Relaxed structures: Fm-3m RbF(100) on P42/mnm SnO2(100)

6 cells of RbF(100) on 6 of SnO2(100), with [011] along [01-2]; the film is strained by +1.9% and −4.3% in the plane and +0.8% along its normal. The learned potential PET-MAD placed the film on the substrate, for up to three pairs of terminations. DFT then relaxed up to 6 Å on each side of the interface, with the rest of the substrate held and the rest of the film rigid, and the same atoms of each slab alone.

The interface (42 F, 96 O, 42 Rb and 48 Sn atoms), relaxed in r2SCAN+rVV10:
228
Lattice="6.4097 4.7519 0 -6.4097 9.5039 0 0 0 51.84" pbc="T T F"
O -0.001 1.725 6.621
O -3.206 6.477 6.621
O -0.001 6.477 6.621
O 3.204 6.477 6.621
O -3.206 11.229 6.621
O -0.001 11.229 6.621
Sn 1.601 2.321 7.655
Sn -1.603 7.073 7.655
Sn 1.601 7.073 7.655
Sn 4.806 7.073 7.655
Sn -1.603 11.825 7.655
Sn 1.601 11.825 7.655
O 0 3.425 8.514
O 3.205 3.425 8.514
O -3.205 8.177 8.514
O 0 8.177 8.514
O 3.205 8.177 8.514
O 0 12.929 8.514
O -1.604 5.725 9.172
O 1.601 5.725 9.172
O 4.806 5.725 9.172
O -4.809 10.477 9.172
O -1.604 10.477 9.172
O 1.601 10.477 9.172
Sn -0.001 0.005 10.057
Sn -3.206 4.757 10.057
Sn -0.001 4.757 10.057
Sn 3.203 4.757 10.057
Sn -3.206 9.509 10.057
Sn -0.001 9.509 10.057
O -1.604 3.822 10.964
O 1.601 3.822 10.964
O 4.806 3.822 10.964
O -4.809 8.574 10.964
O -1.604 8.574 10.964
O 1.601 8.574 10.964
O 0 1.451 11.516
O -3.205 6.203 11.516
O 0 6.203 11.516
O 3.205 6.203 11.516
O -3.205 10.955 11.516
O 0 10.955 11.516
Sn -1.602 2.376 12.429
Sn 1.602 2.376 12.429
Sn -4.807 7.128 12.429
Sn -1.602 7.128 12.429
Sn 1.602 7.128 12.429
Sn -1.602 11.88 12.429
O 0 3.3 13.352
O 3.205 3.3 13.352
O -3.205 8.052 13.352
O 0 8.052 13.352
O 3.205 8.052 13.352
O 0 12.803 13.352
O -1.602 5.676 13.881
O 1.602 5.676 13.881
O 4.807 5.676 13.881
O -4.807 10.427 13.881
O -1.602 10.427 13.881
O 1.602 10.427 13.881
Sn 0 0 14.805
Sn -3.205 4.752 14.805
Sn 0 4.752 14.805
Sn 3.205 4.752 14.805
Sn -3.205 9.504 14.805
Sn 0 9.504 14.805
O -1.602 3.828 15.728
O 1.602 3.828 15.728
O 4.807 3.828 15.728
O -4.807 8.58 15.728
O -1.602 8.58 15.728
O 1.602 8.58 15.728
O 0 1.452 16.257
O -3.205 6.204 16.257
O 0 6.204 16.257
O 3.205 6.204 16.257
O -3.205 10.956 16.257
O 0 10.956 16.257
Sn -1.602 2.376 17.181
Sn 1.602 2.376 17.181
Sn -4.807 7.128 17.181
Sn -1.602 7.128 17.181
Sn 1.602 7.128 17.181
Sn -1.602 11.88 17.181
O 0 3.3 18.104
O 3.205 3.3 18.104
O -3.205 8.052 18.104
O 0 8.052 18.104
O 3.205 8.052 18.104
O 0 12.803 18.104
O -1.602 5.676 18.633
O 1.602 5.676 18.633
O 4.807 5.676 18.633
O -4.807 10.427 18.633
O -1.602 10.427 18.633
O 1.602 10.427 18.633
Sn 0 0 19.557
Sn -3.205 4.752 19.557
Sn 0 4.752 19.557
Sn 3.205 4.752 19.557
Sn -3.205 9.504 19.557
Sn 0 9.504 19.557
O -1.601 3.823 20.465
O 1.603 3.825 20.473
O 4.806 3.823 20.471
O -4.807 8.575 20.469
O -1.602 8.576 20.468
O 1.601 8.576 20.471
O 0.009 1.444 21.021
O -3.204 6.193 21.024
O 0.001 6.199 21.02
O 3.198 6.197 21.017
O -3.207 10.947 21.028
O -0.003 10.95 21.019
Sn -1.602 2.376 21.918
Sn 1.606 2.387 21.941
Sn -4.81 7.132 21.929
Sn -1.598 7.135 21.929
Sn 1.599 7.133 21.936
Sn -1.605 11.881 21.936
O -0.004 3.35 22.816
O 3.21 3.354 22.834
O -3.201 8.103 22.809
O -0.002 8.108 22.829
O 3.207 8.104 22.799
O -0.006 12.857 22.812
O -1.594 5.805 23.471
O 1.596 5.805 23.488
O 4.807 5.799 23.454
O -1.601 10.547 23.484
O -4.804 10.563 23.496
O 1.596 10.559 23.476
Sn -0.006 4.675 24.344
Sn 3.205 4.716 24.345
Sn -3.208 9.429 24.334
Sn 3.205 9.455 24.302
Sn 0.002 14.201 24.324
Sn 0.004 9.443 24.362
O 1.604 4.054 25.35
O -4.814 8.753 25.312
O 1.625 8.815 25.346
O -1.624 4.077 25.354
O 4.814 4.156 25.398
O -1.607 8.849 25.39
F 2.622 6.265 28.115
Rb 2.094 3.513 28.248
Rb 5.278 5.879 28.247
Rb -0.053 6.727 28.19
F -2.735 7.021 28.227
Rb 3.153 9.022 28.195
F 0.464 9.515 28.23
F -4.87 10.29 28.21
Rb 1.02 12.272 28.174
F -0.565 3.942 28.332
Rb -2.201 9.819 28.289
F -1.651 12.572 28.376
F 5.277 5.897 31.019
Rb 2.61 6.283 31.016
F -0.046 6.716 30.984
Rb -2.728 7.053 31.029
F 3.138 9.034 31.011
Rb 0.481 9.487 31.033
F -2.202 9.822 31.049
Rb -4.868 10.262 31.039
F 1.028 12.253 31.011
F 2.083 3.526 31.05
Rb -0.59 3.927 31.059
Rb -1.651 12.613 31.081
Rb 2.082 3.516 33.845
F -0.589 3.912 33.845
Rb 5.287 5.892 33.845
F 2.616 6.288 33.845
Rb -0.055 6.684 33.845
F -2.726 7.08 33.845
Rb 3.15 9.06 33.845
F 0.479 9.456 33.845
Rb -2.191 9.852 33.845
F -4.862 10.248 33.845
Rb 1.013 12.228 33.845
F -1.657 12.624 33.845
F 2.082 3.516 36.661
Rb -0.589 3.912 36.661
F 5.287 5.892 36.661
Rb 2.616 6.288 36.661
F -0.055 6.684 36.661
Rb -2.726 7.08 36.661
F 3.15 9.06 36.661
Rb 0.479 9.456 36.661
F -2.191 9.852 36.661
Rb -4.862 10.248 36.661
F 1.013 12.228 36.661
Rb -1.657 12.624 36.661
Rb 2.082 3.516 39.477
F -0.589 3.912 39.477
Rb 5.287 5.892 39.477
F 2.616 6.288 39.477
Rb -0.055 6.684 39.477
F -2.726 7.08 39.477
Rb 3.15 9.06 39.477
F 0.479 9.456 39.477
Rb -2.191 9.852 39.477
F -4.862 10.248 39.477
Rb 1.013 12.228 39.477
F -1.657 12.624 39.477
F 2.085 3.52 42.322
Rb -0.582 3.921 42.289
F 5.29 5.896 42.322
Rb 2.623 6.297 42.289
F -0.052 6.688 42.322
Rb -2.718 7.089 42.289
F 3.153 9.064 42.322
Rb 0.487 9.465 42.289
F -2.188 9.856 42.322
Rb -4.855 10.257 42.289
F 1.016 12.232 42.322
Rb -1.65 12.633 42.289
Rb 2.08 3.519 45.115
F -0.592 3.912 45.055
Rb 5.285 5.895 45.115
F 2.613 6.288 45.055
Rb -0.056 6.687 45.115
F -2.729 7.08 45.055
Rb 3.149 9.063 45.115
F 0.476 9.456 45.055
Rb -2.193 9.855 45.115
F -4.865 10.248 45.055
Rb 1.012 12.231 45.115
F -1.66 12.624 45.055

The strained slab of Fm-3m RbF(100) alone (42 F and 42 Rb atoms), relaxed in r2SCAN+rVV10:
84
Lattice="6.4097 4.7519 0 -6.4097 9.5039 0 0 0 30.24" pbc="T T F"
Rb 2.083 3.514 6.665
F -0.59 3.909 6.726
Rb 5.287 5.89 6.665
F 2.615 6.285 6.726
Rb -0.054 6.682 6.665
F -2.726 7.077 6.726
Rb 3.151 9.058 6.665
F 0.479 9.453 6.726
Rb -2.191 9.85 6.665
F -4.863 10.245 6.726
Rb 1.014 12.226 6.665
F -1.658 12.621 6.726
F 2.081 3.514 9.464
Rb -0.587 3.91 9.495
F 5.286 5.89 9.464
Rb 2.617 6.285 9.495
F -0.055 6.682 9.464
Rb -2.724 7.078 9.495
F 3.15 9.058 9.464
Rb 0.481 9.454 9.495
F -2.192 9.85 9.464
Rb -4.86 10.246 9.495
F 1.013 12.226 9.464
Rb -1.656 12.622 9.495
Rb 2.084 3.512 12.305
F -0.587 3.908 12.305
Rb 5.289 5.888 12.305
F 2.618 6.284 12.305
Rb -0.053 6.68 12.305
F -2.723 7.076 12.305
Rb 3.152 9.056 12.305
F 0.481 9.452 12.305
Rb -2.189 9.848 12.305
F -4.86 10.244 12.305
Rb 1.016 12.224 12.305
F -1.655 12.62 12.305
F 2.084 3.512 15.121
Rb -0.587 3.908 15.121
F 5.289 5.888 15.121
Rb 2.618 6.284 15.121
F -0.053 6.68 15.121
Rb -2.723 7.076 15.121
F 3.152 9.056 15.121
Rb 0.481 9.452 15.121
F -2.189 9.848 15.121
Rb -4.86 10.244 15.121
F 1.016 12.224 15.121
Rb -1.655 12.62 15.121
Rb 2.084 3.512 17.937
F -0.587 3.908 17.937
Rb 5.289 5.888 17.937
F 2.618 6.284 17.937
Rb -0.053 6.68 17.937
F -2.723 7.076 17.937
Rb 3.152 9.056 17.937
F 0.481 9.452 17.937
Rb -2.189 9.848 17.937
F -4.86 10.244 17.937
Rb 1.016 12.224 17.937
F -1.655 12.62 17.937
Rb -0.579 3.917 20.749
Rb 2.625 6.293 20.749
Rb -2.716 7.085 20.749
Rb 0.489 9.461 20.749
Rb -4.852 10.253 20.749
Rb -1.648 12.629 20.749
F 2.087 3.516 20.782
F 5.292 5.892 20.782
F -0.05 6.684 20.782
F 3.155 9.06 20.782
F -2.186 9.852 20.782
F 1.019 12.228 20.782
F -0.59 3.908 23.515
F 2.615 6.284 23.515
F -2.726 7.076 23.515
F 0.479 9.452 23.515
F -4.863 10.244 23.515
F -1.658 12.62 23.515
Rb 2.083 3.515 23.575
Rb 5.287 5.891 23.575
Rb -0.054 6.683 23.575
Rb 3.151 9.059 23.575
Rb -2.19 9.851 23.575
Rb 1.014 12.227 23.575
